Relaxed surfaces of CuGaCr4S8 (F-43m)

Miller indices refer to the conventional cell with roughly a = 9.9 Å. A slab's termination, or an adsorbate's site, needn't be the most stable one. Unless it was free, the lattice is the bulk crystal's, which may come from another functional.

A (100) slab (32 Cr, 8 Cu, 8 Ga and 64 S atoms), relaxed in r2SCAN with the first 58 atoms held:
112
Lattice="7.0363 0 0 0 14.0727 0 0 0 34.1303" pbc="T T F"
Cu 0 0 12.103
Cu 0 7.036 12.103
S 3.518 1.877 13.269
S 3.518 5.16 13.269
S 3.518 8.913 13.269
S 3.518 12.196 13.269
S 0 1.876 13.421
Cr 1.709 3.518 13.373
Cr 5.327 3.518 13.373
S 0 5.161 13.421
S 0 8.912 13.421
Cr 1.709 10.555 13.373
Cr 5.327 10.555 13.373
S 0 12.197 13.421
Ga 3.518 0 14.584
Ga 3.518 7.036 14.584
S 1.643 3.518 15.747
S 5.394 3.518 15.747
S 1.643 10.555 15.747
S 5.394 10.555 15.747
Cr 0 1.809 15.795
Cr 0 5.227 15.795
Cr 0 8.845 15.795
Cr 0 12.264 15.795
S 1.642 0 15.899
S 5.395 0 15.899
S 1.642 7.036 15.899
S 5.395 7.036 15.899
Cu 3.518 3.518 17.065
Cu 3.518 10.555 17.065
S 0 1.642 18.231
S 0 5.395 18.231
S 0 8.678 18.231
S 0 12.431 18.231
Cr 1.809 0 18.335
Cr 5.227 0 18.335
Cr 1.809 7.036 18.335
Cr 5.227 7.036 18.335
S 3.518 1.643 18.384
S 3.518 5.394 18.384
S 3.518 8.679 18.384
S 3.518 12.43 18.384
Ga 0 3.518 19.546
Ga 0 10.555 19.546
S 1.876 0 20.709
S 5.161 0 20.709
S 1.876 7.036 20.709
S 5.161 7.036 20.709
Cr 3.518 1.709 20.758
Cr 3.518 5.327 20.758
Cr 3.518 8.746 20.758
Cr 3.518 12.363 20.758
S 1.877 3.518 20.861
S 5.16 3.518 20.861
S 1.877 10.555 20.861
S 5.16 10.555 20.861
Cu 0 0 22.028
Cu 0 7.036 22.028
S 0 1.651 8.225
S 0 5.386 8.225
S 0 8.62 8.23
S 0 12.489 8.23
S 3.518 8.472 8.369
S 3.518 12.637 8.369
S 3.518 1.643 8.485
S 3.518 5.394 8.485
Cr 1.737 0.079 8.582
Cr 5.299 0.079 8.582
Cr 1.737 6.958 8.582
Cr 5.299 6.958 8.582
Cu 3.518 10.555 8.576
Ga 0 10.555 9.448
Ga 0 3.518 9.52
Cr 3.518 1.744 10.85
Cr 3.518 5.292 10.85
S 1.884 0.02 10.864
S 5.153 0.02 10.864
S 1.858 3.518 10.935
S 5.178 3.518 10.935
S 1.884 7.016 10.864
S 5.153 7.016 10.864
Cr 3.518 8.722 10.851
S 1.867 10.555 10.892
S 5.169 10.555 10.892
Cr 3.518 12.387 10.851
S 3.518 1.859 23.239
S 3.518 5.178 23.239
S 3.518 8.903 23.2
S 3.518 12.206 23.2
S 0 1.877 23.26
Cr 1.697 3.518 23.268
Cr 5.34 3.518 23.268
S 0 5.16 23.26
S 0 8.925 23.273
Cr 1.727 10.555 23.286
Cr 5.31 10.555 23.286
S 0 12.184 23.273
Ga 3.518 7.086 24.654
Ga 3.518 14.023 24.654
Cu 3.518 3.518 25.399
Cr 0 1.664 25.535
Cr 0 5.372 25.535
Cr 0 8.848 25.561
Cr 0 12.261 25.561
S 1.608 10.555 25.656
S 5.428 10.555 25.656
S 1.462 3.518 25.763
S 5.574 3.518 25.763
S 1.616 7.063 25.906
S 5.421 7.063 25.906
S 1.616 14.046 25.906
S 5.421 14.046 25.906

A (311) slab (32 Cr, 8 Cu, 8 Ga and 64 S atoms), relaxed in r2SCAN with the first 40 atoms held:
112
Lattice="12.1663 0 0 -4.0274 13.4651 0 0 0 27.0046" pbc="T T F"
Cu 8.097 2.46 11.292
Cu 6.083 9.192 11.292
S 5 5.19 11.544
S 2.986 11.922 11.544
S -0.023 1.73 11.74
S 5.936 1.805 11.693
S -1.083 5.312 11.745
S -2.037 8.462 11.74
S 3.923 8.538 11.693
S -3.097 12.045 11.745
Cr 2.061 0.645 12.405
Cr 0.048 7.377 12.405
S 3.089 2.668 13.091
S 8.231 6.179 13.139
S 2.023 6.253 13.094
S 1.076 9.401 13.091
S 6.217 12.911 13.139
S 0.009 12.985 13.094
S 9.172 2.79 13.29
S 7.159 9.522 13.29
Ga 6.073 5.522 13.542
Ga 4.059 12.254 13.542
Cr 5.026 1.532 13.865
Cr 10.122 4.861 13.947
Cr 3.012 8.265 13.865
Cr 8.108 11.593 13.947
Cr 11.109 1.584 13.95
Cr 9.095 8.317 13.95
Cu 2.014 4.298 14.292
Cu 0 11.031 14.292
S 0.93 0.295 14.544
S -1.083 7.028 14.544
S 7.014 0.418 14.744
S -0.147 3.644 14.693
S 6.06 3.568 14.739
S 5 7.151 14.744
S 4.046 10.301 14.739
S -2.16 10.376 14.693
Cr 8.144 2.483 15.404
Cr 6.131 9.216 15.404
S 8.242 2.506 7.059
S 6.228 9.239 7.059
S 7.184 5.859 7.303
S 5.17 12.591 7.303
Cr 10 1.237 8.057
Cr 9.012 4.535 8.059
Cr 7.987 7.97 8.057
Cr 6.998 11.267 8.059
Ga 6.543 1.999 8.397
Ga 4.529 8.732 8.397
S 11.084 3.36 8.472
S 9.071 10.092 8.472
S 9.868 6.661 8.58
S 7.855 13.394 8.58
S 4.97 3.498 8.721
S 4.033 6.616 8.7
S 2.956 10.231 8.721
S 2.02 13.348 8.7
Cu 1.663 0.514 9.014
Cu -0.35 7.246 9.014
Cr 6.07 5.529 9.386
Cr 4.056 12.262 9.386
S 9.139 0.814 10.143
S 2.124 4.329 10.065
S 8.062 4.415 10.146
S 7.125 7.547 10.143
S 0.11 11.061 10.065
S 6.049 11.147 10.146
S 3.193 0.98 10.34
S 1.179 7.713 10.34
Ga 0.001 3.687 10.458
Ga -2.013 10.42 10.458
Cr 4.028 3.088 10.919
Cr 3.041 6.411 10.915
Cr 9.082 6.424 10.884
Cr 2.015 9.82 10.919
Cr 1.027 13.144 10.915
Cr 7.068 13.157 10.884
S 4.129 1.283 16.141
S 10.142 1.42 16.135
S 9.226 4.474 16.133
S 2.115 8.016 16.141
S 8.129 8.152 16.135
S 7.212 11.207 16.133
S 3.125 4.643 16.215
S 1.112 11.376 16.215
Ga 1.944 0.612 16.61
Ga -0.07 7.345 16.61
Cr -0.902 3.424 16.829
Cr -2.916 10.156 16.829
Cr 6.038 0.042 16.904
Cr 5.053 3.364 16.91
Cu 7.933 6.09 16.865
Cr 4.025 6.775 16.904
Cr 3.039 10.097 16.91
Cu 5.919 12.823 16.865
S 7.006 2.13 17.517
S 4.993 8.863 17.517
S 5.96 5.498 17.683
S 3.947 12.231 17.683
S 0.896 2.241 17.848
S -0.054 5.405 17.845
S -1.118 8.973 17.848
S -2.068 12.138 17.845
Cr 2.036 4.311 18.187
Cr 0.023 11.043 18.187
S 3.957 3.156 19.082
S 2.993 6.339 19.077
S 1.943 9.889 19.082
S 0.98 13.071 19.077
Cr 4.784 5.145 19.548
Cr 2.771 11.878 19.548

A (111) slab (16 Cr, 4 Cu, 4 Ga and 32 S atoms), relaxed in r2SCAN with the first 22 atoms held:
56
Lattice="7.0363 0 0 0 12.1663 0 0 0 24.9852" pbc="T T F"
S 3.518 6.064 10.589
S 0 12.147 10.589
S 3.518 0.105 10.678
S 1.876 2.952 10.683
S 5.161 2.952 10.683
S 0 6.188 10.678
S 1.643 9.035 10.683
S 5.394 9.035 10.683
Cu 0 4.027 11.445
Cu 3.518 10.111 11.445
Cr 3.518 2.003 12.105
Cr 0 8.086 12.105
Ga 3.518 6.052 12.88
Ga 0 12.135 12.88
S 1.877 1.041 13.641
S 5.16 1.041 13.641
S 1.642 7.124 13.641
S 5.395 7.124 13.641
S 3.518 3.894 13.651
S 0 4.018 13.738
S 0 9.977 13.651
S 3.518 10.101 13.738
S 0 1.847 7.896
S 1.885 5.121 7.874
S 5.151 5.121 7.874
S 3.518 7.93 7.896
S 1.633 11.204 7.874
S 5.403 11.204 7.874
S 3.518 2.008 7.984
S 0 8.091 7.984
Ga 0 4.032 8.152
Ga 3.518 10.115 8.152
Cr 1.803 1.012 9.262
Cr 5.234 1.012 9.262
Cr 3.518 3.996 9.258
Cr 1.716 7.095 9.262
Cr 5.321 7.095 9.262
Cr 0 10.079 9.258
Cr 1.767 3.001 15.03
Cr 5.269 3.001 15.03
Cr 0 6.052 15.042
Cr 1.751 9.084 15.03
Cr 5.285 9.084 15.03
Cr 3.518 12.135 15.042
S 3.518 1.997 16.323
S 0 8.081 16.323
S 1.699 4.984 16.43
S 5.338 4.984 16.43
S 1.819 11.068 16.43
S 5.217 11.068 16.43
S 0 2.155 16.451
S 3.518 8.238 16.451
Cu 0 0.014 16.767
Cu 3.518 6.098 16.767
Cr 0 4.085 17.608
Cr 3.518 10.168 17.608

A (100) slab (16 Cr, 4 Cu, 4 Ga and 32 S atoms, net moment 0.6 μB), relaxed in r2SCAN with the first 28 atoms held:
56
Lattice="7.0363 0 0 0 7.0363 0 0 0 32.964" pbc="T T F"
Cu 0 0 12.103
S 1.877 3.518 13.269
S 5.16 3.518 13.269
S 1.876 0 13.421
S 5.161 0 13.421
Cr 3.518 1.709 13.373
Cr 3.518 5.327 13.373
Ga 0 3.518 14.584
S 3.518 1.643 15.747
S 3.518 5.394 15.747
Cr 1.809 0 15.795
Cr 5.227 0 15.795
S 0 1.642 15.899
S 0 5.395 15.899
Cu 3.518 3.518 17.065
S 1.642 0 18.231
S 5.395 0 18.231
Cr 0 1.809 18.335
Cr 0 5.227 18.335
S 1.643 3.518 18.384
S 5.394 3.518 18.384
Ga 3.518 0 19.546
S 0 1.876 20.709
S 0 5.161 20.709
Cr 1.709 3.518 20.758
Cr 5.327 3.518 20.758
S 3.518 1.877 20.861
S 3.518 5.16 20.861
S 1.628 0 8.191
S 5.408 0 8.191
S 1.478 3.518 8.337
S 5.558 3.518 8.337
Cr 0 1.702 8.574
Cr 0 5.335 8.574
Cu 3.518 3.518 8.829
Ga 3.518 0 9.463
S 0 1.877 10.873
S 3.518 1.865 10.882
Cr 1.686 3.518 10.87
Cr 5.35 3.518 10.87
S 0 5.16 10.873
S 3.518 5.171 10.882
Cu 0 0 21.996
S 1.859 3.518 23.2
S 5.177 3.518 23.2
S 1.886 0 23.252
S 5.151 0 23.252
Cr 3.518 1.732 23.294
Cr 3.518 5.305 23.294
Ga 0 3.518 24.664
Cr 1.776 0 25.529
Cr 5.261 0 25.529
S 3.518 1.596 25.645
S 3.518 5.44 25.645
S 0 1.6 25.886
S 0 5.437 25.886

A (211) slab (24 Cr, 6 Cu, 6 Ga and 48 S atoms, net moment 0.4 μB), relaxed in r2SCAN with the first 35 atoms held:
84
Lattice="7.0363 0 0 0 17.2206 0 0 0 28.4212" pbc="T T F"
S 0 4.948 11.326
S 1.876 16.431 12.146
S 5.161 16.431 12.146
Cr 1.709 3.577 12.233
Cr 5.327 3.577 12.233
S 1.642 7.908 12.27
S 5.395 7.908 12.27
S 3.518 2.176 13.095
S 0 2.263 13.22
Cr 0 6.37 13.228
S 0 10.594 13.23
Ga 0 12.886 13.223
Cr 3.518 15.062 13.17
Cu 0 17.191 13.223
S 3.518 10.683 13.354
S 1.643 4.946 14.173
S 5.394 4.946 14.173
Cr 1.809 9.313 14.261
Cr 5.227 9.313 14.261
S 1.877 13.644 14.298
S 5.16 13.644 14.298
S 0 7.911 15.122
Cr 0 3.577 15.198
S 3.518 7.998 15.247
Ga 3.518 1.4 15.251
Cu 3.518 5.706 15.251
Cr 3.518 12.106 15.255
S 3.518 16.33 15.258
S 0 16.418 15.382
S 1.876 10.681 16.201
S 5.161 10.681 16.201
S 1.642 2.158 16.325
S 5.395 2.158 16.325
Cr 1.709 15.048 16.289
Cr 5.327 15.048 16.289
S 3.518 10.588 7.091
S 0 10.716 7.295
Ga 3.518 12.61 8.017
S 1.629 13.701 8.172
S 5.407 13.701 8.172
Cr 1.775 9.496 8.285
Cr 5.261 9.496 8.285
S 3.518 7.951 8.975
S 0 8.164 9.034
S 0 16.33 9.143
Cr 0 12.225 9.158
S 3.518 16.452 9.29
Cu 0 6.187 9.667
Ga 0 1.053 10.164
S 1.874 2.201 10.245
S 5.163 2.201 10.245
S 1.634 10.772 10.179
S 5.402 10.772 10.179
Cr 1.802 15.09 10.161
Cr 5.235 15.09 10.161
Ga 3.518 7.108 11.11
S 0 13.677 11.085
Cr 3.518 0.669 11.15
S 3.518 4.859 11.176
Cr 0 9.358 11.167
Cu 3.518 11.508 11.22
S 3.518 13.771 11.202
Cu 0 11.576 16.842
S 3.518 13.676 17.116
Cr 3.518 9.217 17.171
Cr 0 0.69 17.303
S 0 4.906 17.278
S 3.518 4.909 17.339
Ga 0 7.248 17.338
S 0 13.71 17.326
Cr 1.736 3.588 18.272
Cr 5.3 3.588 18.272
S 1.676 16.446 18.273
S 5.36 16.446 18.273
S 1.895 7.984 18.429
S 5.141 7.984 18.429
Cu 3.518 0.167 18.922
Cr 3.518 6.371 19.088
Cr 0 15.143 19.064
S 0 2.221 19.171
S 3.518 2.306 19.342
S 1.838 5.071 20.228
S 5.198 5.071 20.228
Cr 3.518 3.848 20.947

A (310) slab (32 Cr, 8 Cu, 8 Ga and 64 S atoms), relaxed in r2SCAN with the first 50 atoms held:
112
Lattice="9.9252 0 0 0 15.7338 0 0 0 28.6504" pbc="T T F"
S 6.129 0.734 11.86
S 1.319 8.601 11.861
Cr 3.692 8.631 11.921
Cr 3.692 0.809 12.01
Cu 4.963 4.72 11.965
Ga 2.481 12.587 11.965
S 1.319 0.839 12.069
S 6.129 8.706 12.07
S 8.759 3.252 12.699
Cr 6.233 11.058 12.73
S 8.607 11.118 12.7
S 3.644 3.043 12.804
Cr 1.27 3.102 12.774
S 3.796 10.909 12.804
S 1.166 5.454 13.434
S 6.281 13.322 13.434
Ga 7.444 1.573 13.539
Cu 0 9.44 13.539
Cr 8.655 13.351 13.494
Cr 8.655 5.529 13.583
S 6.281 5.559 13.643
S 1.166 13.426 13.644
Cr 1.27 0.045 14.303
S 3.644 0.104 14.273
Cr 6.233 7.822 14.347
S 3.796 7.972 14.273
S 8.607 7.763 14.377
S 8.759 15.629 14.378
S 1.319 2.308 15.008
S 6.129 10.174 15.007
Cr 3.692 2.338 15.067
Ga 2.481 6.294 15.112
Cu 4.963 14.16 15.112
S 6.129 2.413 15.217
Cr 3.692 10.249 15.156
S 1.319 10.279 15.216
S 8.607 4.824 15.846
S 8.759 12.692 15.846
Cr 6.233 4.765 15.876
Cr 1.27 12.542 15.921
S 3.796 4.615 15.951
S 3.644 12.483 15.951
S 6.281 7.028 16.581
Cr 8.655 7.058 16.641
S 1.166 14.895 16.58
Cu 0 3.147 16.685
Ga 7.444 11.014 16.685
Cr 8.655 14.969 16.73
S 1.166 7.133 16.79
S 6.281 14.999 16.789
S 1.054 2.247 7.135
S 6.338 2.396 7.381
Cr 8.754 2.423 7.516
S 8.424 4.614 7.928
S 3.762 4.815 7.883
Cr 6.092 4.659 8.209
S 6.119 7.032 8.612
Ga 2.481 3.042 8.677
Cu 0.174 5.553 8.812
S 1.437 7.254 8.828
Cr 3.777 6.916 8.972
S 8.741 9.574 9.439
S 3.517 9.228 9.495
S 3.797 1.438 9.621
S 8.501 1.656 9.637
Cr 6.111 1.767 9.639
Cr 1.166 9.434 9.761
Cu 4.968 10.545 10.223
S 1.207 11.768 10.215
Ga 7.42 7.9 10.287
S 6.257 3.926 10.36
Cr 8.611 3.917 10.4
S 1.155 4 10.439
S 6.444 12.013 10.375
Cr 8.787 11.712 10.515
Cu 9.64 0.153 10.767
S 3.806 14.234 11.1
S 8.751 6.213 11.198
Cr 1.285 6.344 11.19
S 3.643 6.381 11.19
S 8.574 14.017 11.168
Cr 6.163 14.121 11.327
S 3.782 1.61 17.393
Cr 1.194 9.549 17.354
Cr 6.213 1.534 17.507
S 8.591 1.478 17.457
S 8.763 9.351 17.522
S 3.592 9.577 17.458
Cu 4.648 7.697 17.881
S 6.149 3.869 18.128
Cr 3.751 11.885 18.141
S 1.362 11.734 18.152
Cr 3.724 3.847 18.254
S 1.353 3.876 18.277
S 6.137 11.818 18.39
Ga 2.467 15.652 18.402
Cr 6.228 14.199 18.909
Cr 1.199 6.024 19.018
S 3.583 6.143 19.018
S 8.796 6.353 18.991
S 8.583 14.288 18.984
S 3.822 14 19.196
S 6.316 0.69 19.711
Cr 8.675 0.834 19.655
S 1.138 0.755 20.032
Ga 7.483 4.697 19.951
Cr 1.24 3.105 20.42
S 3.615 3.073 20.477
S 8.793 2.972 20.726
Cr 3.87 5.236 21.09
S 1.465 5.35 21.252
S 6.072 5.511 21.491

A (210) slab (24 Cr, 6 Cu, 6 Ga and 48 S atoms), relaxed in r2SCAN with the first 41 atoms held:
84
Lattice="9.9509 0 0 4.9755 11.1024 0 0 0 28.9506" pbc="T T F"
S 3.815 2.729 11.588
Cr 6.255 2.769 11.74
S 11.112 8.206 11.736
S 6.302 8.416 11.657
Cr 8.672 8.352 11.677
S 8.625 2.791 11.804
Cu 4.975 6.643 12.251
S 8.625 10.495 12.699
S 6.302 4.87 12.846
Cr 8.672 4.934 12.826
S 11.112 5.08 12.766
Cr 6.255 10.517 12.763
S 13.766 10.557 12.915
Ga 2.488 3.31 13.363
S 8.79 7.165 13.812
Cr 8.672 1.686 13.901
S 6.302 1.75 13.881
S 1.161 1.54 13.96
S 3.649 7.227 14.028
Cr 11.23 7.205 13.964
Cu 9.951 11.079 14.475
S 8.625 3.829 14.923
Cr 6.255 3.851 14.987
Cr 13.647 9.371 15.05
S 6.136 9.517 14.99
S 3.815 3.891 15.139
S 11.277 9.306 15.07
Ga 7.463 7.746 15.587
S 8.79 0.499 16.036
Cr 3.696 6.122 16.125
S 11.277 6.186 16.105
Cr 1.279 0.539 16.188
S 6.136 5.976 16.184
S 3.649 0.561 16.252
Cu 9.951 4.413 16.699
S 13.6 8.265 17.147
S 6.136 2.85 17.214
Cr 11.23 8.287 17.211
S 1.326 2.64 17.294
Cr 3.696 2.705 17.274
S 8.79 8.327 17.363
S 8.872 4.911 7.122
S 3.571 5.013 7.38
Cr 11.103 5.02 7.521
S 6.156 7.344 8.223
S 11.44 7.122 8.265
Cr 3.828 7.136 8.528
Ga 7.439 5.474 8.759
Cu 9.722 7.918 9.204
S 13.734 9.415 9.266
S 6.117 3.755 9.481
S 11.37 3.947 9.506
Cr 3.801 4.072 9.519
S 8.473 9.609 9.467
Cr 6.128 9.305 9.571
Cu 10.241 2.301 10.428
S 6.127 0.645 10.488
S 1.366 0.396 10.56
S 3.666 6.101 10.554
S 8.795 6.138 10.63
Cr 11.262 6.082 10.59
Cr 3.773 0.466 10.713
Ga 12.448 10.022 11.077
Ga 7.466 1.043 17.917
S 3.791 4.927 18.239
Cr 8.746 10.644 18.271
Cr 6.221 4.923 18.365
S 8.594 4.917 18.385
S 6.357 10.657 18.378
Cu 5.281 8.747 18.523
S 11.103 10.401 18.452
S 3.61 1.59 19.37
Cr 1.233 1.745 19.383
Cr 8.745 6.938 19.427
S 11.07 7.252 19.432
S 6.363 7.073 19.453
S 8.798 1.587 19.68
Ga 12.413 5.506 20.15
Cr 8.698 3.859 20.407
S 6.326 3.825 20.454
S 11.082 3.69 20.7
Cr 6.07 5.878 21.374
S 8.477 5.956 21.549
S 3.859 6.082 21.8

A (110) slab (16 Cr, 4 Cu, 4 Ga and 32 S atoms), relaxed in r2SCAN:
56
Lattice="7.0363 0 0 0 9.9252 0 0 0 28.5875" pbc="T T F"
S 3.518 1.11 7.136
S 3.518 6.427 7.394
Cr 3.518 8.84 7.581
Ga 3.518 2.505 8.906
S 1.647 3.832 8.921
S 5.389 3.832 8.921
Cr 1.94 6.152 9.133
Cr 5.096 6.152 9.133
S 1.845 8.542 9.094
S 5.192 8.542 9.094
Cu 0 9.669 9.447
S 0 6.131 10.591
Cr 0 3.72 10.696
S 3.518 6.286 10.783
Cr 3.518 8.673 10.817
S 3.518 1.178 10.89
S 0 1.365 10.897
Cr 1.725 1.292 12.519
Cr 5.311 1.292 12.519
S 1.63 3.658 12.489
S 5.406 3.658 12.489
Ga 0 7.43 12.517
Cu 3.518 4.927 12.608
S 1.867 8.768 12.567
S 5.169 8.768 12.567
S 3.518 1.17 14.191
S 0 1.334 14.152
Cr 0 3.7 14.195
S 0 6.132 14.395
S 3.518 6.296 14.434
Cr 3.518 8.662 14.392
S 1.651 3.806 16.019
S 5.385 3.806 16.019
Cu 0 9.889 15.979
Ga 3.518 2.467 16.069
Cr 1.793 6.255 16.067
Cr 5.243 6.255 16.067
S 1.888 8.62 16.097
S 5.149 8.62 16.097
S 0 6.14 17.696
S 3.518 6.327 17.689
S 0 1.323 17.803
Cr 0 3.71 17.769
Cr 3.518 8.682 17.89
S 3.518 1.169 17.995
Cu 3.518 4.706 19.139
Cr 1.578 1.189 19.453
Cr 5.458 1.189 19.453
S 1.673 3.579 19.493
S 5.363 3.579 19.493
Ga 0 7.467 19.68
S 1.871 8.794 19.666
S 5.165 8.794 19.666
Cr 0 3.877 21.005
S 0 1.464 21.192
S 0 6.072 21.45
